Relaxed structures from a DFT study of Bi on Si's site at the Frank partial of interstitial type in Si (Fd-3m)

They can include metastable forms and reference structures, such as a clean host or a free molecule. Learned potentials proposed many of the starting structures, and made any amorphous part.

The defect in the dipole's cell (BiSi623, charge -1), relaxed in r2SCAN:
624
Lattice="20.0514 -20.3168 -0.0005 20.2121 20.3168 -0.0013 0 0 15.3992" pbc="T T T"
Si 25.352 -12.393 0.019
Si 18.631 -9.755 0.017
Si 14.097 -9.145 0.003
Si 20.882 -9.013 0.038
Si 14.128 -6.754 0.042
Si 25.562 6.769 0.039
Si 18.809 9.019 0.037
Si 25.598 9.161 0.001
Si 21.06 9.764 0.015
Si 14.345 12.395 0.018
Si 25.367 -10.049 0.056
Si 27.654 -9.521 0.1
Si 27.65 -7.138 0.115
Si 20.906 -6.663 0.077
Si 29.917 -6.551 0.123
Si 23.185 -5.981 0.097
Si 16.359 -5.888 0.066
Si 23.221 -3.607 0.136
Si 16.378 -3.51 0.116
Si 11.805 -2.8 0.118
Si 18.652 -2.736 0.126
Si 21.028 2.745 0.125
Si 27.864 2.808 0.11
Si 23.302 3.52 0.114
Si 16.451 3.608 0.137
Si 23.33 5.899 0.064
Si 16.498 5.983 0.097
Si 9.775 6.564 0.129
Si 18.778 6.668 0.076
Si 12.04 7.146 0.116
Si 12.039 9.528 0.099
Si 14.326 10.053 0.056
Si 29.931 -4.146 0.169
Si 25.504 -2.901 0.164
Si 18.701 -0.366 0.19
Si 20.971 0.374 0.188
Si 14.165 2.901 0.166
Si 9.756 4.168 0.175
Si 25.447 -0.484 0.282
Si 14.176 0.483 0.279
Si 11.92 -0.288 0.423
Si 27.688 0.292 0.414
Si 8.309 -1.341 1.472
Si 6.022 -1.139 1.598
Si 33.768 1.149 1.629
Si 19.75 -19.146 1.748
Si 33.789 -1.114 1.715
Si 5.96 1.123 1.655
Si 31.525 1.496 1.749
Si 3.85 1.954 1.739
Si 37.814 1.986 1.731
Si 22.099 18.344 1.73
Si 17.548 -15.988 1.837
Si 6.407 -4.777 1.839
Si 8.522 -3.637 1.84
Si 35.892 -1.951 1.763
Si 33.305 4.827 1.847
Si 22.147 16.001 1.833
Si 19.952 19.158 1.75
Si 24.114 -16.062 1.868
Si 19.746 -15.201 1.854
Si 26.438 -13.252 1.943
Si 13.062 -13.168 1.872
Si 19.74 -12.868 1.897
Si 15.248 -12.209 1.89
Si 21.978 -12.144 1.918
Si 15.255 -9.852 1.926
Si 10.798 -9.561 1.891
Si 17.486 -9.01 1.946
Si 10.87 -7.19 1.886
Si 33.346 -4.758 1.911
Si 35.639 -4.25 1.87
Si 31.166 3.765 1.878
Si 6.359 4.74 1.896
Si 28.822 7.206 1.884
Si 22.21 9.024 1.943
Si 28.898 9.579 1.887
Si 24.441 9.873 1.922
Si 17.718 12.153 1.917
Si 24.455 12.233 1.885
Si 19.955 12.879 1.895
Si 26.639 13.212 1.864
Si 19.951 15.211 1.851
Si 28.737 -10.44 2.028
Si 21.999 -9.809 1.959
Si 24.277 -9.184 1.983
Si 31.002 -7.49 2.035
Si 24.299 -6.821 2.018
Si 17.507 -6.649 1.987
Si 26.581 -6.203 2.043
Si 12.975 -6.011 1.97
Si 19.768 -5.883 2.006
Si 12.974 -3.581 2.033
Si 19.8 -3.52 2.047
Si 15.227 -2.724 2.048
Si 24.451 2.734 2.047
Si 19.879 3.529 2.046
Si 26.704 3.592 2.031
Si 19.919 5.892 2.004
Si 26.717 6.023 1.966
Si 13.108 6.212 2.045
Si 22.182 6.661 1.985
Si 15.39 6.828 2.019
Si 8.691 7.498 2.039
Si 15.416 9.19 1.983
Si 17.693 9.817 1.958
Si 10.953 10.447 2.026
Si 13.261 13.239 1.951
Si 26.614 -3.796 2.077
Si 28.895 -3.145 2.132
Si 22.084 -2.795 2.065
Si 22.096 -0.42 2.125
Si 17.566 0.427 2.122
Si 17.593 2.802 2.065
Si 10.791 3.16 2.135
Si 13.069 3.806 2.081
Si 15.304 -0.331 2.176
Si 24.351 0.343 2.186
Si 28.793 -0.705 2.412
Si 10.881 0.723 2.422
Si 8.834 -0.068 3.333
Si 30.836 0.062 3.401
Si 5.047 -1.934 3.544
Si 32.532 -1.591 3.597
Si 2.892 -1.163 3.647
Si 7.16 1.595 3.574
Si 34.701 1.954 3.584
Si 20.763 -18.342 3.679
Si 36.88 -1.141 3.684
Si 2.849 1.151 3.662
Si 36.846 1.173 3.665
Si 18.959 18.349 3.689
Si 20.824 -15.999 3.774
Si 23.042 -15.263 3.796
Si 16.456 -15.216 3.77
Si 16.412 -12.893 3.811
Si 23.07 -12.949 3.84
Si 18.629 -12.094 3.827
Si 11.944 -10.214 3.819
Si 9.72 -6.538 3.801
Si 5.202 -4.224 3.754
Si 9.746 -4.152 3.788
Si 32.25 -3.88 3.819
Si 7.443 3.881 3.818
Si 29.918 4.204 3.82
Si 34.498 4.244 3.762
Si 29.965 6.583 3.814
Si 32.095 7.743 3.801
Si 25.598 9.161 3.85
Si 27.751 10.237 3.813
Si 21.069 12.106 3.824
Si 27.81 12.6 3.793
Si 23.285 12.909 3.805
Si 16.627 12.954 3.841
Si 23.245 15.233 3.764
Si 16.657 15.268 3.798
Si 18.876 16.006 3.775
Si 25.351 -12.393 3.868
Si 25.367 -10.05 3.906
Si 18.634 -9.753 3.868
Si 27.652 -9.52 3.949
Si 14.097 -9.144 3.854
Si 20.885 -9.01 3.887
Si 14.127 -6.753 3.892
Si 20.911 -6.66 3.926
Si 23.191 -5.975 3.946
Si 16.359 -5.888 3.916
Si 23.33 5.9 3.913
Si 16.498 5.983 3.947
Si 18.777 6.669 3.925
Si 25.563 6.768 3.888
Si 18.809 9.02 3.886
Si 12.039 9.528 3.948
Si 21.06 9.764 3.865
Si 14.327 10.05 3.909
Si 14.347 12.39 3.875
Si 27.65 -7.138 3.964
Si 29.915 -6.557 3.975
Si 29.934 -4.159 4.019
Si 23.231 -3.601 3.985
Si 16.377 -3.51 3.967
Si 25.517 -2.893 4.013
Si 11.805 -2.801 3.968
Si 18.651 -2.736 3.976
Si 18.698 -0.366 4.041
Si 20.967 0.374 4.042
Si 21.028 2.745 3.975
Si 27.877 2.82 3.966
Si 14.164 2.901 4.015
Si 23.303 3.522 3.965
Si 16.45 3.608 3.987
Si 9.756 4.168 4.025
Si 9.775 6.564 3.979
Si 12.039 7.146 3.966
Si 25.5 -0.475 4.126
Si 14.175 0.482 4.128
Si 11.918 -0.288 4.272
Si 27.757 0.305 4.268
Si 8.311 -1.341 5.321
Si 6.024 -1.139 5.446
Si 31.387 1.359 5.354
Si 33.742 -1.112 5.519
Si 5.96 1.122 5.503
Si 33.676 1.15 5.457
Si 19.767 -19.147 5.608
Si 35.853 -1.946 5.593
Si 3.851 1.954 5.586
Si 37.837 1.988 5.598
Si 22.108 18.342 5.586
Si 19.964 19.157 5.608
Si 24.114 -16.062 5.717
Si 17.553 -15.986 5.69
Si 19.749 -15.199 5.705
Si 13.054 -13.193 5.72
Si 19.742 -12.867 5.748
Si 15.24 -12.219 5.739
Si 10.797 -9.558 5.743
Si 10.868 -7.187 5.737
Si 6.407 -4.777 5.687
Si 33.337 -4.735 5.748
Si 35.634 -4.247 5.718
Si 8.522 -3.636 5.689
Si 31.165 3.66 5.698
Si 6.359 4.74 5.746
Si 33.284 4.794 5.693
Si 28.813 7.223 5.745
Si 28.893 9.591 5.744
Si 24.455 12.234 5.733
Si 19.956 12.877 5.746
Si 26.639 13.212 5.713
Si 19.953 15.209 5.704
Si 22.149 15.999 5.684
Si 26.438 -13.251 5.792
Si 21.979 -12.143 5.768
Si 15.252 -9.859 5.775
Si 22 -9.808 5.809
Si 24.277 -9.184 5.833
Si 17.484 -9.013 5.796
Si 17.506 -6.65 5.836
Si 12.974 -6.01 5.821
Si 26.715 6.029 5.818
Si 22.182 6.662 5.834
Si 22.21 9.024 5.793
Si 15.417 9.188 5.835
Si 17.693 9.816 5.809
Si 24.441 9.874 5.771
Si 17.719 12.151 5.768
Si 13.256 13.256 5.793
Si 28.738 -10.439 5.877
Si 31.002 -7.492 5.885
Si 24.299 -6.821 5.867
Si 26.581 -6.204 5.892
Si 19.769 -5.883 5.855
Si 26.616 -3.798 5.926
Si 12.973 -3.58 5.884
Si 19.802 -3.52 5.895
Si 22.087 -2.793 5.913
Si 15.226 -2.724 5.898
Si 24.455 2.735 5.896
Si 17.593 2.802 5.914
Si 19.878 3.529 5.895
Si 26.706 3.598 5.881
Si 13.069 3.806 5.93
Si 19.919 5.892 5.853
Si 13.108 6.212 5.894
Si 15.39 6.827 5.87
Si 8.691 7.499 5.889
Si 10.954 10.446 5.877
Si 28.895 -3.15 5.977
Si 22.11 -0.419 5.969
Si 15.301 -0.332 6.026
Si 24.372 0.343 6.021
Si 17.562 0.427 5.971
Si 10.791 3.159 5.984
Si 28.804 -0.711 6.267
Si 10.88 0.723 6.272
Si 8.832 -0.069 7.184
Si 30.854 0.071 7.195
Si 5.056 -1.936 7.396
Si 32.536 -1.587 7.434
Si 7.158 1.595 7.424
Si 34.656 1.947 7.401
Si 20.779 -18.341 7.533
Si 2.904 -1.164 7.497
Si 36.852 -1.141 7.516
Si 2.861 1.151 7.515
Si 36.811 1.173 7.498
Si 18.938 18.352 7.53
Si 20.828 -15.998 7.625
Si 23.045 -15.262 7.646
Si 16.45 -15.22 7.618
Si 5.205 -4.226 7.605
Si 9.745 -4.15 7.638
Si 29.936 4.174 7.642
Si 34.491 4.238 7.607
Si 32.094 7.735 7.647
Si 27.808 12.607 7.645
Si 23.247 15.231 7.614
Si 16.655 15.27 7.645
Si 18.873 16.008 7.623
Si 16.409 -12.896 7.659
Si 23.071 -12.948 7.69
Si 25.352 -12.393 7.718
Si 18.626 -12.096 7.676
Si 11.944 -10.22 7.668
Si 18.632 -9.754 7.717
Si 14.097 -9.147 7.703
Si 20.883 -9.012 7.737
Si 14.127 -6.755 7.742
Si 9.718 -6.535 7.652
Si 32.249 -3.875 7.667
Si 7.443 3.881 7.667
Si 29.972 6.561 7.652
Si 25.559 6.772 7.738
Si 18.809 9.019 7.736
Si 25.596 9.164 7.7
Si 21.061 9.763 7.715
Si 27.746 10.247 7.667
Si 21.071 12.105 7.674
Si 14.343 12.398 7.718
Si 23.287 12.908 7.656
Si 16.624 12.956 7.689
Si 25.366 -10.05 7.755
Si 27.652 -9.521 7.798
Si 27.65 -7.14 7.813
Si 20.91 -6.661 7.776
Si 29.915 -6.558 7.824
Si 23.189 -5.977 7.795
Si 16.359 -5.889 7.765
Si 23.23 -3.602 7.833
Si 16.377 -3.511 7.815
Si 11.804 -2.8 7.818
Si 18.651 -2.736 7.824
Si 21.027 2.745 7.823
Si 27.879 2.817 7.813
Si 23.302 3.523 7.812
Si 16.45 3.607 7.837
Si 23.328 5.901 7.763
Si 16.498 5.981 7.797
Si 9.775 6.563 7.829
Si 18.778 6.668 7.775
Si 12.04 7.145 7.816
Si 12.039 9.526 7.798
Si 14.325 10.055 7.756
Si 29.934 -4.161 7.864
Si 25.515 -2.894 7.858
Si 18.699 -0.366 7.886
Si 20.967 0.374 7.882
Si 14.164 2.901 7.865
Si 9.756 4.167 7.874
Si 25.499 -0.475 7.971
Si 14.175 0.483 7.979
Si 11.918 -0.288 8.123
Si 27.755 0.305 8.105
Si 8.312 -1.34 9.174
Si 31.39 1.36 9.157
Si 6.025 -1.139 9.3
Si 33.678 1.151 9.302
Si 19.758 -19.147 9.447
Si 35.851 -1.946 9.44
Si 33.741 -1.111 9.36
Si 5.962 1.122 9.357
Si 3.854 1.954 9.441
Si 37.825 1.986 9.427
Si 22.107 18.343 9.428
Si 19.962 19.157 9.444
Si 17.551 -15.988 9.535
Si 6.408 -4.777 9.54
Si 8.522 -3.636 9.541
Si 31.164 3.656 9.542
Si 33.282 4.792 9.539
Si 22.149 16 9.532
Si 24.115 -16.062 9.568
Si 19.748 -15.2 9.553
Si 26.438 -13.252 9.642
Si 13.053 -13.196 9.568
Si 19.741 -12.868 9.596
Si 15.238 -12.22 9.588
Si 21.978 -12.145 9.618
Si 15.251 -9.861 9.625
Si 10.797 -9.559 9.59
Si 17.482 -9.014 9.645
Si 10.869 -7.188 9.586
Si 33.336 -4.736 9.593
Si 35.633 -4.247 9.566
Si 6.36 4.739 9.596
Si 28.816 7.217 9.58
Si 22.209 9.024 9.644
Si 28.895 9.587 9.588
Si 24.441 9.874 9.623
Si 17.719 12.152 9.615
Si 24.455 12.234 9.586
Si 19.956 12.877 9.594
Si 26.639 13.213 9.568
Si 13.255 13.255 9.641
Si 19.953 15.209 9.55
Si 28.737 -10.441 9.726
Si 21.998 -9.81 9.658
Si 24.275 -9.187 9.682
Si 31.001 -7.495 9.732
Si 24.296 -6.824 9.716
Si 17.505 -6.652 9.686
Si 26.578 -6.209 9.74
Si 12.975 -6.01 9.67
Si 19.767 -5.885 9.704
Si 12.973 -3.58 9.733
Si 19.799 -3.522 9.744
Si 15.227 -2.724 9.748
Si 24.451 2.735 9.743
Si 19.879 3.529 9.745
Si 26.701 3.6 9.721
Si 19.919 5.892 9.704
Si 26.713 6.03 9.665
Si 13.108 6.212 9.744
Si 22.182 6.661 9.685
Si 15.39 6.827 9.718
Si 8.691 7.498 9.738
Si 15.417 9.188 9.681
Si 17.694 9.816 9.658
Si 10.954 10.443 9.726
Si 26.609 -3.803 9.772
Si 28.887 -3.156 9.818
Si 22.083 -2.796 9.759
Si 22.096 -0.421 9.812
Si 17.565 0.427 9.82
Si 17.593 2.801 9.764
Si 10.791 3.16 9.835
Si 13.069 3.806 9.781
Si 15.303 -0.331 9.875
Si 24.351 0.342 9.856
Si 28.787 -0.716 10.096
Si 10.882 0.724 10.123
Si 8.835 -0.068 11.036
Si 30.848 0.061 10.988
Si 5.048 -1.934 11.246
Si 34.676 1.947 11.239
Si 32.527 -1.595 11.27
Si 2.893 -1.163 11.347
Si 36.875 -1.14 11.349
Si 36.828 1.174 11.341
Si 7.162 1.595 11.276
Si 20.765 -18.343 11.379
Si 2.85 1.151 11.363
Si 18.955 18.35 11.373
Si 20.824 -16 11.474
Si 23.042 -15.263 11.496
Si 16.452 -15.22 11.466
Si 16.409 -12.897 11.507
Si 23.069 -12.95 11.54
Si 18.626 -12.097 11.525
Si 11.944 -10.216 11.515
Si 9.72 -6.538 11.502
Si 5.202 -4.224 11.455
Si 9.747 -4.152 11.489
Si 32.245 -3.883 11.515
Si 7.444 3.882 11.518
Si 29.925 4.189 11.479
Si 34.494 4.237 11.451
Si 29.968 6.571 11.494
Si 32.092 7.74 11.493
Si 27.751 10.237 11.517
Si 21.069 12.106 11.524
Si 27.811 12.6 11.496
Si 23.285 12.909 11.506
Si 16.626 12.955 11.537
Si 23.245 15.233 11.464
Si 16.657 15.269 11.491
Si 18.875 16.007 11.471
Si 25.35 -12.395 11.568
Si 25.364 -10.052 11.605
Si 18.631 -9.755 11.566
Si 27.651 -9.525 11.648
Si 14.096 -9.145 11.552
Si 20.882 -9.014 11.586
Si 14.127 -6.754 11.591
Si 20.906 -6.663 11.625
Si 23.185 -5.981 11.644
Si 16.359 -5.888 11.615
Si 23.33 5.9 11.613
Si 16.498 5.982 11.646
Si 18.777 6.669 11.625
Si 25.562 6.77 11.588
Si 18.809 9.019 11.586
Si 25.598 9.162 11.551
Si 12.04 9.527 11.648
Si 21.06 9.764 11.565
Si 14.327 10.05 11.603
Si 14.347 12.391 11.561
Si 27.645 -7.144 11.662
Si 29.912 -6.567 11.671
Si 29.929 -4.172 11.7
Si 23.221 -3.607 11.682
Si 16.377 -3.51 11.665
Si 25.504 -2.903 11.703
Si 11.805 -2.8 11.668
Si 18.651 -2.736 11.674
Si 18.699 -0.366 11.737
Si 20.968 0.374 11.733
Si 21.028 2.745 11.673
Si 27.866 2.829 11.657
Si 14.165 2.901 11.715
Si 23.301 3.521 11.662
Si 16.45 3.608 11.687
Si 9.756 4.168 11.725
Si 9.775 6.564 11.679
Si 12.04 7.146 11.666
Si 25.457 -0.484 11.805
Si 14.176 0.483 11.828
Si 27.692 0.315 11.894
Si 11.92 -0.288 11.973
Si 31.432 1.444 12.855
Si 8.31 -1.341 13.022
Si 6.023 -1.139 13.148
Si 33.692 1.147 13.135
Si 33.776 -1.116 13.168
Si 5.96 1.123 13.205
Si 19.754 -19.147 13.301
Si 35.882 -1.949 13.272
Si 3.85 1.954 13.288
Si 37.819 1.985 13.282
Si 22.1 18.344 13.282
Si 19.953 19.157 13.3
Si 24.114 -16.062 13.418
Si 17.548 -15.989 13.386
Si 19.745 -15.202 13.404
Si 13.055 -13.182 13.414
Si 19.739 -12.87 13.446
Si 15.242 -12.215 13.436
Si 10.798 -9.561 13.44
Si 10.87 -7.19 13.436
Si 6.407 -4.777 13.388
Si 33.343 -4.755 13.43
Si 35.637 -4.248 13.413
Si 8.522 -3.637 13.39
Si 31.168 3.697 13.377
Si 6.359 4.74 13.446
Si 33.291 4.809 13.381
Si 28.821 7.206 13.436
Si 28.899 9.579 13.441
Si 24.455 12.233 13.435
Si 19.955 12.879 13.445
Si 26.639 13.212 13.415
Si 19.951 15.211 13.402
Si 22.147 16.001 13.383
Si 26.438 -13.252 13.492
Si 21.976 -12.148 13.468
Si 15.253 -9.857 13.474
Si 21.995 -9.813 13.509
Si 24.272 -9.192 13.532
Si 17.484 -9.012 13.495
Si 17.506 -6.65 13.536
Si 12.975 -6.01 13.52
Si 26.715 6.026 13.517
Si 22.182 6.661 13.534
Si 22.21 9.024 13.493
Si 15.416 9.19 13.532
Si 17.693 9.817 13.508
Si 24.441 9.873 13.473
Si 17.718 12.152 13.466
Si 13.26 13.241 13.484
Si 28.737 -10.44 13.577
Si 31.002 -7.492 13.583
Si 24.288 -6.831 13.567
Si 26.569 -6.223 13.591
Si 19.767 -5.884 13.554
Si 26.585 -3.82 13.623
Si 12.974 -3.581 13.583
Si 19.799 -3.521 13.595
Si 22.084 -2.795 13.612
Si 15.227 -2.724 13.598
Si 24.449 2.734 13.594
Si 17.593 2.802 13.614
Si 19.879 3.528 13.595
Si 26.7 3.597 13.577
Si 13.069 3.806 13.63
Si 19.919 5.892 13.553
Si 13.108 6.212 13.594
Si 15.39 6.828 13.568
Si 8.691 7.498 13.589
Si 10.953 10.445 13.577
Si 28.867 -3.196 13.656
Si 22.099 -0.42 13.666
Si 15.304 -0.331 13.726
Si 24.355 0.342 13.715
Si 17.566 0.427 13.671
Si 10.791 3.16 13.684
Si 28.537 -0.79 13.882
Si 10.881 0.723 13.972
Si 8.833 -0.069 14.884
Bi 30.819 0.066 14.97
Si 5.049 -1.934 15.095
Si 32.761 -1.722 15.145
Si 7.159 1.595 15.124
Si 34.649 1.963 15.087
Si 20.767 -18.343 15.229
Si 2.895 -1.163 15.196
Si 36.848 -1.139 15.214
Si 2.852 1.151 15.213
Si 36.803 1.176 15.192
Si 18.936 18.356 15.229
Si 20.825 -15.999 15.324
Si 23.043 -15.263 15.345
Si 16.45 -15.218 15.317
Si 5.202 -4.225 15.304
Si 9.747 -4.151 15.338
Si 29.935 4.151 15.34
Si 34.485 4.252 15.303
Si 29.976 6.547 15.35
Si 32.096 7.735 15.345
Si 27.81 12.601 15.344
Si 23.245 15.233 15.314
Si 16.655 15.271 15.343
Si 18.872 16.011 15.322
Si 16.408 -12.894 15.358
Si 23.07 -12.949 15.39
Si 18.626 -12.096 15.375
Si 11.944 -10.219 15.366
Si 9.719 -6.538 15.351
Si 32.261 -3.949 15.371
Si 7.443 3.881 15.367
Si 27.75 10.239 15.365
Si 21.069 12.106 15.373
Si 23.285 12.909 15.355
Si 16.625 12.956 15.388
